Relaxed structures: SrMg2Ir4Si4

Hydrostatic pressure was applied to SrMg2Ir4Si4. The atoms and the lattice relaxed at each pressure.

SrMg2Ir4Si4 (I-42m), relaxed in MS0 (VASP):
{"group": "I-42m", "cell": {"a": 6.974, "c": 8.041}, "sites": [["Ir", "8i", 0.1484, 0.1484, 0.3823], ["Mg", "4c", 0, 0.5, 0], ["Si", "8i", 0.1873, 0.1873, 0.6814], ["Sr", "2a", 0, 0, 0]]}

SrMg2Ir4Si4 (I-42m), at 2.5 GPa, relaxed in r2SCAN (VASP):
{"group": "I-42m", "cell": {"a": 6.947, "c": 8.033}, "sites": [["Ir", "8i", 0.1507, 0.1507, 0.3811], ["Mg", "4c", 0, 0.5, 0], ["Si", "8i", 0.1868, 0.1868, 0.6804], ["Sr", "2a", 0, 0, 0]]}

SrMg2Ir4Si4 (I-42m), at 2.5 GPa, relaxed in PBEsol (VASP):
{"group": "I-42m", "cell": {"a": 6.928, "c": 8.016}, "sites": [["Ir", "8i", 0.1499, 0.1499, 0.3817], ["Mg", "4c", 0, 0.5, 0], ["Si", "8i", 0.1872, 0.1872, 0.6811], ["Sr", "2a", 0, 0, 0]]}

SrMg2Ir4Si4 (I-42m), at 2.5 GPa, relaxed in MS0 (VASP):
{"group": "I-42m", "cell": {"a": 6.929, "c": 8.015}, "sites": [["Ir", "8i", 0.1488, 0.1488, 0.3826], ["Mg", "4c", 0, 0.5, 0], ["Si", "8i", 0.1876, 0.1876, 0.6815], ["Sr", "2a", 0, 0, 0]]}

SrMg2Ir4Si4 (I-42m), at 5 GPa, relaxed in r2SCAN (VASP):
{"group": "I-42m", "cell": {"a": 6.905, "c": 8.009}, "sites": [["Ir", "8i", 0.151, 0.151, 0.3814], ["Mg", "4c", 0, 0.5, 0], ["Si", "8i", 0.1871, 0.1871, 0.6805], ["Sr", "2a", 0, 0, 0]]}

SrMg2Ir4Si4 (I-42m), at 5 GPa, relaxed in PBEsol (VASP):
{"group": "I-42m", "cell": {"a": 6.884, "c": 7.993}, "sites": [["Ir", "8i", 0.1503, 0.1503, 0.3821], ["Mg", "4c", 0, 0.5, 0], ["Si", "8i", 0.1875, 0.1875, 0.6812], ["Sr", "2a", 0, 0, 0]]}

SrMg2Ir4Si4 (I-42m), at 5 GPa, relaxed in MS0 (VASP):
{"group": "I-42m", "cell": {"a": 6.887, "c": 7.992}, "sites": [["Ir", "8i", 0.1492, 0.1492, 0.3829], ["Mg", "4c", 0, 0.5, 0], ["Si", "8i", 0.1879, 0.1879, 0.6816], ["Sr", "2a", 0, 0, 0]]}

SrMg2Ir4Si4 (I-42m), at 7.5 GPa, relaxed in r2SCAN (VASP):
{"group": "I-42m", "cell": {"a": 6.865, "c": 7.987}, "sites": [["Ir", "8i", 0.1513, 0.1513, 0.3817], ["Mg", "4c", 0, 0.5, 0], ["Si", "8i", 0.1873, 0.1873, 0.6806], ["Sr", "2a", 0, 0, 0]]}

SrMg2Ir4Si4 (I-42m), at 7.5 GPa, relaxed in PBEsol (VASP):
{"group": "I-42m", "cell": {"a": 6.844, "c": 7.972}, "sites": [["Ir", "8i", 0.1507, 0.1507, 0.3824], ["Mg", "4c", 0, 0.5, 0], ["Si", "8i", 0.1877, 0.1877, 0.6813], ["Sr", "2a", 0, 0, 0]]}

SrMg2Ir4Si4 (I-42m), at 7.5 GPa, relaxed in MS0 (VASP):
{"group": "I-42m", "cell": {"a": 6.847, "c": 7.97}, "sites": [["Ir", "8i", 0.1495, 0.1495, 0.3832], ["Mg", "4c", 0, 0.5, 0], ["Si", "8i", 0.1881, 0.1881, 0.6817], ["Sr", "2a", 0, 0, 0]]}
